Relaxed surfaces of CuAu (I41/amd)

Miller indices refer to the conventional cell with roughly a = 3.9 Å, c = 7.9 Å. A slab's termination, or an adsorbate's site, needn't be the most stable one. Unless it was free, the lattice is the bulk crystal's, which may come from another functional.

A (112) slab (8 Au and 8 Cu atoms), relaxed in r2SCAN:
16
Lattice="4.8597 0 0 0 5.3798 0 0 0 20.9408" pbc="T T F"
Au 3.904 1.383 7.06
Au 1.474 5.342 7.06
Cu 1.534 2.657 7.233
Cu 3.964 4.068 7.233
Cu 0.006 0.01 9.327
Cu 2.436 1.335 9.327
Au 4.829 2.69 9.382
Au 2.399 4.035 9.382
Au 3.402 0 11.558
Au 0.972 1.345 11.558
Cu 3.365 2.7 11.613
Cu 0.935 4.025 11.613
Cu 4.266 1.378 13.707
Cu 1.837 5.347 13.707
Au 1.897 2.652 13.881
Au 4.327 4.073 13.881

A (112) slab with O added as an adsorbate (16 Au, 16 Cu and 1 O atoms), relaxed in r2SCAN with the first 16 atoms held:
33
Lattice="4.8597 5.3798 0 -4.8597 5.3798 0 0 0 20.9408" pbc="T T F"
Au -0.956 1.383 5.81
Au -3.386 5.342 5.81
Au 1.474 5.342 5.81
Au -0.956 6.763 5.81
Cu 1.534 2.657 5.983
Cu -0.896 4.068 5.983
Cu 1.534 8.037 5.983
Cu -0.896 9.447 5.983
Cu 0.006 0.01 8.077
Au -0.031 2.69 8.132
Au -2.461 4.035 8.132
Au 2.399 4.035 8.132
Cu 0.006 5.39 8.077
Cu -2.424 6.715 8.077
Cu 2.436 6.715 8.077
Au -0.031 8.069 8.132
Au 0.953 1.352 10.317
Cu 0.925 4.035 10.343
Au -1.498 5.386 10.306
Au 3.408 5.381 10.342
Au 0.967 6.728 10.284
Cu -1.469 2.694 10.383
Cu -1.476 8.102 10.392
Cu 0.916 9.424 10.366
Cu 1.772 5.398 12.434
Cu -0.608 6.774 12.435
Cu -0.632 1.474 12.572
Au 1.871 2.755 12.587
Au -0.542 4.13 12.615
Cu -2.877 5.411 12.563
Au 1.898 8.042 12.575
Au -0.584 9.351 12.726
O -4.431 5.669 13.556

A (112) slab with O added as an adsorbate (16 Au, 16 Cu and 1 O atoms), relaxed in r2SCAN with the first 16 atoms held:
33
Lattice="4.8597 5.3798 0 -4.8597 5.3798 0 0 0 20.9408" pbc="T T F"
Au -0.956 1.383 5.81
Au -3.386 5.342 5.81
Au 1.474 5.342 5.81
Au -0.956 6.763 5.81
Cu 1.534 2.657 5.983
Cu -0.896 4.068 5.983
Cu 1.534 8.037 5.983
Cu -0.896 9.447 5.983
Cu 0.006 0.01 8.077
Au -0.031 2.69 8.132
Au -2.461 4.035 8.132
Au 2.399 4.035 8.132
Cu 0.006 5.39 8.077
Cu -2.424 6.715 8.077
Cu 2.436 6.715 8.077
Au -0.031 8.069 8.132
Au 0.97 1.364 10.341
Au -1.498 5.365 10.325
Au 3.416 5.397 10.301
Au 0.953 6.706 10.276
Cu 0.935 9.422 10.347
Cu -1.475 2.684 10.374
Cu 0.939 4.012 10.365
Cu -1.531 8.09 10.385
Cu 1.839 5.324 12.42
Cu -0.553 6.723 12.447
Cu -0.712 1.344 12.564
Au -0.535 4.074 12.611
Cu -2.918 5.289 12.601
Au 1.881 7.997 12.568
Au -0.538 9.368 12.58
Au 1.941 2.718 12.777
O 0.82 1.026 13.583

A (112) slab with OH added as an adsorbate (16 Au, 16 Cu, 1 H and 1 O atoms), relaxed in r2SCAN with the first 16 atoms held:
34
Lattice="4.8597 5.3798 0 -4.8597 5.3798 0 0 0 20.9408" pbc="T T F"
Au -0.956 1.383 5.81
Au -3.386 5.342 5.81
Au 1.474 5.342 5.81
Au -0.956 6.763 5.81
Cu 1.534 2.657 5.983
Cu -0.896 4.068 5.983
Cu 1.534 8.037 5.983
Cu -0.896 9.447 5.983
Cu 0.006 0.01 8.077
Au -0.031 2.69 8.132
Au -2.461 4.035 8.132
Au 2.399 4.035 8.132
Cu 0.006 5.39 8.077
Cu -2.424 6.715 8.077
Cu 2.436 6.715 8.077
Au -0.031 8.069 8.132
Au 0.919 1.353 10.324
Au -1.475 5.383 10.279
Au 3.37 5.382 10.343
Au 0.963 6.725 10.332
Cu -1.529 8.076 10.341
Cu -1.504 2.68 10.358
Cu 0.949 4.041 10.384
Cu 0.926 9.408 10.362
Cu -3.025 5.367 12.447
Cu -0.664 6.714 12.434
Cu 1.746 5.282 12.532
Cu -0.445 1.314 12.582
Au 1.876 2.617 12.65
Au -0.549 4.064 12.59
Au 1.865 8.167 12.582
Au -0.572 9.343 12.573
O 2.918 6.273 13.799
H 2.978 6.136 14.749

A (112) slab with OH added as an adsorbate (16 Au, 16 Cu, 1 H and 1 O atoms), relaxed in r2SCAN with the first 16 atoms held:
34
Lattice="4.8597 5.3798 0 -4.8597 5.3798 0 0 0 20.9408" pbc="T T F"
Au -0.956 1.383 5.81
Au -3.386 5.342 5.81
Au 1.474 5.342 5.81
Au -0.956 6.763 5.81
Cu 1.534 2.657 5.983
Cu -0.896 4.068 5.983
Cu 1.534 8.037 5.983
Cu -0.896 9.447 5.983
Cu 0.006 0.01 8.077
Au -0.031 2.69 8.132
Au -2.461 4.035 8.132
Au 2.399 4.035 8.132
Cu 0.006 5.39 8.077
Cu -2.424 6.715 8.077
Cu 2.436 6.715 8.077
Au -0.031 8.069 8.132
Au 0.963 1.323 10.272
Cu -1.524 2.677 10.322
Cu 0.92 4.016 10.348
Au 3.386 5.346 10.328
Au -1.469 5.367 10.324
Au 0.931 6.725 10.348
Cu -1.491 8.059 10.376
Cu 0.902 9.379 10.375
Cu -0.572 1.338 12.449
Cu -3.07 5.322 12.431
Cu 1.805 5.318 12.44
Cu -0.763 6.613 12.536
Au 1.824 2.626 12.58
Au -0.518 4.033 12.636
Au 1.998 8.026 12.569
Au -0.597 9.504 12.667
O -0.178 7.637 14.048
H -0.727 7.634 14.839
